Relaxed structures: amorphous Si70B23Ca7 oxynitride with 19% N

A learned potential made each cell by melting and quenching, and DFT then relaxed it at 0 K.

A cell of the glass, with its volume free (B8Ca3N12O51Si27), relaxed in r2SCAN+rVV10:
101
Lattice="10.8737 0 0 0 10.8737 0 0 0 10.8737" pbc="T T T"
N 6.793 6.623 0.023
O 7.978 4.511 0.332
Si 6.887 8.303 0.434
B 0.456 7.014 0.478
Si 9.732 8.405 0.749
B 7.179 5.507 0.851
O 3.689 7.056 0.873
Si 8.515 3.111 0.971
Si 2.817 5.639 0.953
N 5.502 8.937 1.117
Si 4.359 10.264 1.181
O 1.086 0.768 1.349
O 0.358 8.119 1.399
O 8.234 8.418 1.4
O 7.216 2.321 1.545
O 5.023 0.825 1.62
O 4.14 4.833 1.814
Si 4.37 7.993 1.974
O 9.587 3.396 2.143
O 6.758 5.366 2.152
Si 6.445 1.153 2.334
O 1.824 5.589 2.269
O 7.329 10.664 2.288
N 3.568 9.408 2.541
O 9.91 10.208 2.487
Si 0.39 0.322 2.679
Si 5.278 5.368 2.797
O 4.969 7.008 3.168
Si 8.49 10.071 3.252
Si 10.215 3.125 3.608
N 10.764 1.569 3.792
Si 1.619 5.282 3.818
O 6.249 1.509 3.908
O 0.58 4.109 3.933
O 8.194 8.599 3.912
Si 2.811 9.801 4.038
N 1.278 10.481 4.002
O 5.382 4.641 4.236
O 0.978 6.671 4.502
O 8.396 0.158 4.571
O 2.923 5.092 4.736
O 9.066 6.152 4.677
O 9.142 3.517 4.753
B 1.858 7.553 4.836
O 3.888 10.765 4.847
N 2.861 8.364 4.99
Si 0.56 0.745 5.14
Si 8.729 7.67 5.118
Si 7.085 0.866 5.16
Ca 5.238 8.209 5.166
Si 4.32 4.727 5.487
Si 9.13 4.844 5.668
O 9.974 8.354 5.868
O 6.144 10.531 5.855
O 7.324 7.424 6.007
O 7.321 1.978 6.246
Si 4.605 0.08 6.287
O 1.683 1.184 6.281
O 10.374 0.432 6.355
O 4.153 3.425 6.357
N 7.652 4.725 6.543
N 4.976 6.027 6.471
O 10.417 4.979 6.621
Si 6.726 6.1 6.808
Si 7.311 3.194 7.31
N 4.41 1.279 7.446
Si 10.543 8.485 7.423
O 3.799 9.94 7.394
Si 0.75 0.546 7.569
B 4.534 2.78 7.628
O 0.692 9.742 7.817
Si 0.331 5.555 7.945
N 0.602 7.21 7.93
B 3.436 0.373 7.971
O 5.886 3.257 8.024
B 4.876 6.142 7.978
O 1.682 4.657 8.077
O 9.115 8.862 8.139
O 8.575 2.92 8.278
N 6.198 6.515 8.385
O 2.244 0.527 8.606
O 10.847 1.473 8.728
O 3.654 3.129 8.757
O 3.818 5.902 8.787
O 8.423 0.424 9.01
Si 2.936 4.528 9.067
O 8.393 6.251 9.072
Si 9.301 1.786 9.155
Ca 2.276 8.67 9.218
O 10.382 5.076 9.283
Si 8.637 9.752 9.38
B 7.116 6.467 9.477
B 9.559 6.038 9.79
O 7.246 9.121 9.939
Ca 2.311 1.584 10.63
O 9.777 9.635 10.552
O 9.274 2.265 10.703
O 2.726 4.402 10.69
O 3.453 10.422 10.756
O 1.591 6.515 10.855
N 9.976 6.867 10.862

A cell of the glass, with its volume free (B10Ca2N12O51Si26), relaxed in r2SCAN+rVV10:
101
Lattice="11.0657 0 0 0 11.0657 0 0 0 11.0657" pbc="T T T"
O 1.432 1.605 0.106
O 0.37 7.68 0.108
O 4.156 6.512 0.266
O 6.129 8.204 0.284
O 1.774 5.346 0.401
Si 0.327 6.079 0.475
Si 7.475 9.027 0.509
O 3.7 9.075 0.787
Si 0.011 1.844 0.899
Ca 4.919 2.595 0.968
N 8.219 5.496 1.077
O 7.916 2.779 1.345
O 11.052 3.332 1.482
O 10.992 0.779 2.092
Si 7.562 4.195 2.091
N 10.92 5.665 2.082
O 7.839 9.17 2.051
Si 3.222 9.156 2.313
O 1.911 10.097 2.251
B 0.335 4.29 2.391
Si 9.263 5.864 2.442
O 10.468 9.276 2.45
O 4.666 1.199 2.55
N 5.966 4.1 2.567
O 2.853 7.634 2.812
Si 0.44 10.484 2.76
Si 9.045 8.833 3.065
O 4.414 9.725 3.24
O 8.645 4.595 3.313
O 9.029 7.23 3.284
O 1.053 3.924 3.497
Si 5.03 0.135 3.654
O 6.657 0.047 3.907
B 5.626 3.913 3.857
O 0.462 10.747 4.345
Si 2.516 7.32 4.362
O 8.779 9.639 4.434
O 1.405 6.2 4.64
O 1.873 8.684 4.886
Si 1.344 4.615 4.952
N 5.335 3.719 5.116
Si 7.637 10.602 5.066
O 4.486 0.306 5.181
O 3.919 7.079 5.166
Si 1.177 9.93 5.535
O 2.713 4.284 5.693
O 8.336 0.761 5.883
O 0.075 4.162 5.88
O 6.816 9.686 6.121
Si 4.138 3.663 6.265
B 9.881 4.178 6.332
B 9.058 6.711 6.292
O 7.753 7.127 6.299
O 10.106 7.571 6.303
O 9.124 5.331 6.417
B 4.11 7.53 6.436
Si 3.689 0.627 6.516
N 2.162 10.984 6.473
O 10.935 1.28 6.567
O 3.587 2.202 6.74
O 9.139 3.086 6.82
Si 9.379 1.443 6.898
Si 6.812 8.311 6.927
N 0.108 9.703 6.896
O 5.354 7.665 6.968
O 3.009 7.865 7.187
B 10.484 8.513 7.272
Si 0.789 0.211 7.412
N 4.803 4.318 7.715
Ca 7.221 4.499 7.749
O 4.453 0.059 7.869
O 9.204 0.74 8.394
O 7.423 8.585 8.409
N 10.155 8.155 8.658
Si 2.841 7.876 8.788
B 4.323 4.142 8.938
N 0.793 0.789 8.997
B 4.262 0.292 9.19
Si 8.586 7.806 9.229
O 1.635 8.867 9.246
O 8.137 6.238 9.276
O 2.551 6.35 9.252
O 4.232 8.36 9.461
Si 10.261 0.528 9.657
O 3.17 0.896 9.766
N 8.165 3.78 9.838
Si 0.149 8.697 9.917
B 1.827 1.087 9.956
O 5.26 10.996 10.069
N 3.892 4.074 10.203
B 6.509 0.299 10.429
O 6.849 1.622 10.403
O 10.553 10.133 10.357
Si 8.709 5.203 10.495
O 10.333 5.475 10.46
Si 3.108 5.525 10.567
Si 8.243 2.456 10.83
O 8.643 8.236 10.79
N 9.771 1.608 10.86
O 7.42 10.499 10.922
Si 4.582 8.037 11.013

A cell of the glass, with its volume free (B8Ca3N12O51Si27), relaxed in r2SCAN+rVV10:
101
Lattice="11.379 0 0 0 11.379 0 0 0 11.379" pbc="T T T"
Si 5.212 2.898 0.357
O 3.591 2.559 0.546
O 9.966 7.199 0.622
N 0.578 8.565 1.012
O 4.132 0.262 1.234
N 7.517 0.409 1.318
B 11.204 2.578 1.281
O 7.986 9.046 1.343
Si 4.457 10.099 1.27
Si 9.138 1.131 1.4
B 10.782 7.842 1.499
O 3.127 9.334 1.741
Si 3.982 1.702 1.93
N 9.858 2.568 1.932
O 5.46 2.491 1.96
Ca 8.116 6.893 2.049
Si 7.269 10.281 2.082
O 10.002 11.298 2.104
Si 1.595 9.453 2.159
O 5.696 9.833 2.248
O 0.681 2.809 2.306
O 1.042 10.937 2.562
O 10.416 7.884 2.849
B 10.818 2.784 3.184
Si 11.034 0.032 3.388
O 3.308 1.48 3.364
O 1.45 8.592 3.512
O 7.791 10.497 3.598
O 10.629 4.081 3.814
Si 11.322 8.57 4.07
N 10.87 1.569 4.178
O 7.614 6.67 4.209
N 10.734 10.103 4.528
B 2.825 1.128 4.599
Si 7.253 10.429 5.093
O 2.785 11.197 5.081
Si 11.042 4.374 5.322
O 0.065 7.636 5.335
O 6.107 0.131 5.425
O 2.417 2.099 5.44
O 6.666 8.929 5.359
Si 7.555 7.574 5.46
B 10.777 1.782 5.635
O 1.307 4.507 5.613
O 10.176 5.597 5.982
Si 10.115 10.532 6.094
O 8.509 10.735 6.053
N 10.631 3.065 6.305
Si 2.146 3.341 6.416
Si 10.4 7.116 6.425
N 8.942 7.999 6.427
N 10.83 0.646 6.502
Si 2.881 10.65 6.634
O 5.302 2.235 6.696
O 2.953 9.009 6.656
Si 5.564 0.67 6.849
B 4.909 3.525 6.772
O 3.607 3.919 6.846
O 5.884 4.501 6.809
O 4.459 6.742 6.847
O 6.95 6.96 7.049
O 4.246 11.236 7.264
Si 5.7 5.941 7.493
Si 3.482 7.8 7.586
N 10.671 9.917 7.65
O 1.737 11.107 7.679
O 1.367 2.785 7.752
Si 0.159 0.053 7.914
Si 11.195 3.41 7.941
N 11.111 7.454 7.934
Si 8.035 8.05 7.915
O 6.616 0.375 8.049
O 0.321 4.98 8.171
O 2.324 6.844 8.189
O 7.232 9.431 8.189
B 11.077 8.799 8.407
Si 0.846 6.387 8.624
B 7.034 10.674 8.746
O 4.384 8.395 8.813
O 5.919 5.796 9.068
N 10.141 3.228 9.21
O 11.207 0.688 9.348
O 8.64 7.506 9.264
O 0.074 9.043 9.763
O 7.326 10.847 10.085
Si 10.44 1.911 10.174
Ca 9.48 5.576 10.324
O 0.702 6.585 10.262
Si 4.166 8.304 10.417
O 2.565 8.375 10.607
Si 5.947 5.809 10.714
O 6.203 1.936 10.803
Si 1 8.128 10.798
Ca 9.097 9.189 10.848
Si 7.411 0.85 11.042
N 9.076 1.272 11.018
O 4.86 6.988 11.062
O 4.81 9.594 11.141
O 5.343 4.396 11.212
O 0.132 2.264 11.374
O 7.404 5.983 11.353

A cell of the glass, with its volume free (B8Ca3N12O51Si27), relaxed in r2SCAN+rVV10:
101
Lattice="10.9066 0 0 0 10.9066 0 0 0 10.9066" pbc="T T T"
O 4.868 4.328 0.092
Si 10.414 7.604 0.076
O 2.899 2.743 0.487
O 0.636 8.42 0.771
O 9.238 6.938 0.981
N 4.237 10.421 1.035
Si 5.91 7.134 1.244
O 6.394 8.666 1.233
O 9.183 10.022 1.158
O 9.287 1.714 1.424
N 6.864 0.439 1.479
O 9.132 4.398 1.529
Ca 2.219 9.493 1.58
Si 5.711 10.079 1.764
O 6.986 6.069 1.851
Si 8.514 0.348 1.967
Si 8.599 5.867 2.002
O 4.48 7.028 1.994
Si 9.775 3.069 2.157
N 0.62 3.039 2.454
O 0.762 0.218 2.635
O 0.365 5.784 2.615
N 2.942 4.916 2.869
Si 1.384 4.529 2.979
Si 3.524 6.415 3.208
Si 1.085 1.689 3.373
O 5.595 9.765 3.355
O 2.448 7.766 3.453
N 8.98 0.158 3.615
O 9.039 2.981 3.633
N 8.989 6.146 3.69
Si 10.643 10.672 3.907
O 2.611 1.672 4.005
Si 10.621 5.824 4.127
O 2.7 10.193 4.169
B 3.321 0.515 4.323
O 6.961 7.321 4.337
B 8.298 7.211 4.4
Si 9.214 1.646 4.516
O 0.647 4.531 4.62
N 0.308 9.229 4.588
B 5.223 10.141 4.599
O 4.606 0.508 4.742
N 0.028 1.327 4.741
N 4.4 6.506 4.667
Si 2.014 8.785 4.654
B 10.364 8.162 5.015
O 9.004 8.206 5.062
O 0.112 6.964 5.215
Si 5.659 7.547 5.241
N 5.362 9.182 5.642
O 8.273 1.765 5.799
B 4.561 5.835 5.925
O 2.435 8.349 6.137
Ca 1.354 3.075 6.415
O 3.91 4.754 6.504
O 5.599 6.546 6.58
O 10.03 3.483 6.852
Si 8.802 2.368 7.196
O 5.072 2.519 7.176
Si 5.574 9.505 7.346
O 5.628 0.237 7.423
O 3.334 0.927 7.409
B 4.701 1.206 7.351
Si 2.661 8.557 7.741
Si 4.526 3.904 7.778
O 6.86 8.802 7.875
O 7.621 3.144 7.999
O 9.233 5.761 7.986
O 9.475 1.229 8.082
O 4.189 8.947 8.071
O 1.02 1.498 8.186
Si 10.168 4.527 8.194
O 0.908 4.855 8.172
O 1.76 9.825 8.21
Si 2.237 0.445 8.54
O 2.224 7.185 8.488
O 5.519 4.91 8.552
Ca 7.847 7.199 8.817
O 3.401 3.505 8.889
Si 10.613 1.684 9.308
Si 1.46 5.986 9.266
N 9.809 3.373 9.463
Si 8.11 3.404 9.561
O 9.475 8.564 9.945
O 7.753 10.667 9.947
O 10.392 0.207 10.045
O 0.124 6.449 10.018
O 5.242 0.831 10.136
O 7.492 4.825 10.12
Si 5.906 5.159 10.101
N 2.755 0.629 10.175
O 2.447 5.319 10.375
Si 9.21 10.111 10.424
O 0.822 2.184 10.518
O 7.361 2.319 10.473
Si 3.361 3.982 10.489
O 5.834 6.726 10.534
Si 6.776 0.84 10.69
B 2.091 1.816 10.724
B 4.112 0.292 10.782

A cell of the glass, with its volume free (B10Ca2N12O51Si26), relaxed in r2SCAN+rVV10:
101
Lattice="11.0016 0 0 0 11.0016 0 0 0 11.0016" pbc="T T T"
Si 6.431 3.299 0.014
O 3.167 3.055 0.204
Si 3.778 10.545 0.295
O 3.345 8.988 0.499
B 9.153 9.576 0.572
B 2.131 8.351 0.731
O 5.649 4.521 0.833
O 0.304 4.611 0.76
O 0.113 1.666 0.956
O 6.953 2.245 1.119
N 10.083 9.56 1.454
Si 3.469 2.226 1.57
N 4.039 0.565 1.72
O 10.35 6.917 1.805
Si 10.442 5.337 1.908
O 9.034 4.518 1.969
O 1.561 8.476 1.978
B 0.666 1.986 2.13
Si 4.674 4.745 2.18
O 3.291 5.506 2.181
O 2.017 2.104 2.345
Si 10.933 8.375 2.272
B 6.979 2.207 2.483
O 4.398 3.122 2.56
O 5.564 9.579 2.613
O 6.854 7.643 2.946
B 8.14 4.417 3.015
Si 5.1 0.097 3.082
N 6.561 1.014 3.156
O 7.427 3.281 3.217
B 6.668 8.975 3.155
O 0.237 4.943 3.266
N 10.923 2.136 3.385
O 5.477 5.433 3.462
O 8.019 5.489 3.861
N 10.785 8.555 3.942
O 7.569 9.682 3.936
B 10.276 1.001 4.035
Si 6.686 6.399 3.973
Si 0.01 3.647 4.187
Si 7.528 0.28 4.338
O 8.982 0.942 4.309
Ca 2.621 5.906 4.288
Ca 2.338 0.794 4.362
O 0.096 10.969 4.468
N 4.465 0.057 4.695
B 10.67 9.654 4.833
O 1.431 3.819 5.021
O 9.711 3.669 5.141
B 0.19 7.887 5.217
O 1.053 6.933 5.41
O 6.446 7.013 5.442
O 6.962 0.408 5.839
N 10.581 9.02 6.12
Si 5.436 10.865 6.127
O 2.715 2.133 6.258
Si 1.559 3.268 6.558
O 5.649 9.294 6.571
Si 9.857 3.664 6.771
O 3.886 5.83 6.798
Si 6.521 7.935 6.801
O 0.133 2.619 6.94
O 10.294 5.191 7.106
O 8.085 8.281 7.121
Si 9.591 8.835 7.486
N 4.9 0.788 7.551
Si 3.334 1.355 7.576
N 6.251 4.33 7.605
O 1.804 4.459 7.561
O 8.658 3.212 7.706
O 2.32 0.123 7.783
Si 5.201 5.526 7.869
Si 2.801 5.627 8.034
O 5.822 7.061 7.985
O 9.358 10.251 8.288
Si 9.926 6.038 8.449
O 2.023 6.976 8.382
Si 7.616 4.257 8.487
N 10.36 7.667 8.516
O 3.031 2.417 8.743
O 8.391 5.707 8.71
O 7.094 0.429 8.932
N 3.961 4.982 9.135
O 1.093 9.422 9.088
Si 5.579 0.889 9.179
Si 0.946 7.835 9.235
Si 1.598 10.905 9.217
O 0.428 0.967 9.352
Si 8.479 10.889 9.47
Si 3.912 3.365 9.75
O 10.932 5.571 9.664
N 5.366 2.454 9.934
O 10.596 3.287 9.931
O 7.625 3.8 10.078
O 4.978 10.749 10.214
O 9.128 1.088 10.331
Si 10.577 1.763 10.434
B 10.955 4.478 10.456
O 2.477 0.189 10.552
O 8.26 9.704 10.631
O 1.409 7.646 10.798

A cell of the glass, with its volume free (B8Ca3N12O51Si27), relaxed in r2SCAN+rVV10:
101
Lattice="11.1648 0 0 0 11.1648 0 0 0 11.1648" pbc="T T T"
O 4.966 5.533 0.74
O 0.193 9.724 0.681
O 10.085 3.158 0.849
O 8.843 5.488 0.919
Si 8.467 7.103 0.936
Si 5.357 7.162 1.044
Si 0.171 0.143 1.108
Si 5.097 1.237 1.17
O 3.49 1.013 1.409
N 6.22 0.078 1.563
O 0.221 5.192 1.569
Si 9.887 4.518 1.686
O 9.851 7.663 1.668
Ca 3.33 3.884 1.755
N 6.916 7.123 1.828
O 9.892 0.369 1.866
Si 11.077 8.704 1.93
O 5.308 2.695 2.027
O 4.195 7.674 2.076
O 1.373 0.365 2.15
B 2.456 1.196 2.322
N 1.301 7.787 2.35
Si 0.835 6.157 2.679
O 6.962 4.552 2.77
O 2.437 5.696 2.779
B 9.539 10.591 2.81
Si 2.882 7.342 2.891
Si 6.947 0.262 3.077
O 10.492 9.632 3.137
N 2.464 2.273 3.231
Si 6.417 3.097 3.167
Si 6.913 6.122 3.228
O 7.427 1.857 3.275
O 9.624 4.348 3.316
O 8.289 10.525 3.304
O 11.118 6.232 4.02
O 8.311 6.446 3.964
O 5.597 6.306 4.171
O 5.948 11.079 4.321
Si 9.647 5.638 4.393
O 3.204 7.396 4.469
O 5.685 3.341 4.573
Si 2.171 2.351 4.837
Si 4.37 6.529 5.234
O 1.518 3.764 5.34
O 1.351 1.13 5.616
O 9.176 8.486 5.552
O 10.39 10.55 5.598
O 3.571 2.348 5.775
B 10.277 9.195 5.829
Si 4.76 3.481 5.854
N 3.902 4.98 5.868
Si 5.919 10.879 5.942
N 9.594 5.854 6.115
O 6.584 9.441 6.312
Si 0.22 0.316 6.439
O 6.954 0.854 6.54
Si 2.307 4.645 6.476
O 7.142 6.943 6.502
O 4.668 7.518 6.461
O 0.154 8.555 6.505
Si 8.722 7.311 6.63
O 4.511 10.965 6.638
N 1.329 5.952 6.841
Si 6.084 8.077 6.988
O 8.383 2.904 7.249
O 5.677 3.132 7.159
Si 10.846 5.447 7.172
O 10.527 1.293 7.361
O 10.809 3.85 7.396
B 0.966 9.11 7.448
O 1.13 10.498 7.447
Si 6.963 2.155 7.46
Ca 3.003 0.867 7.592
Si 9.85 2.665 7.871
O 2.451 3.752 7.885
N 8.953 7.929 8.149
Si 1.305 6.69 8.412
O 1.576 8.303 8.378
O 10.907 6.207 8.645
O 5.901 8.282 8.588
O 6.888 1.755 9.046
O 5.275 6.064 9.343
B 8.664 7.874 9.416
O 9.807 2.602 9.482
Si 2.272 4.19 9.465
O 2.216 5.854 9.471
O 2.898 1.63 9.613
B 5.443 7.449 9.612
B 6.185 2.427 10.018
B 3.858 2.291 10.199
O 6.338 3.789 10.188
O 0.961 3.617 10.255
N 3.702 3.802 10.341
Si 5.099 4.844 10.402
N 5.134 1.688 10.685
Si 10.88 2.653 10.687
N 8.269 7.978 10.694
Ca 6.609 9.875 10.745
N 5.259 8.064 10.846
O 0.244 1.157 11.019
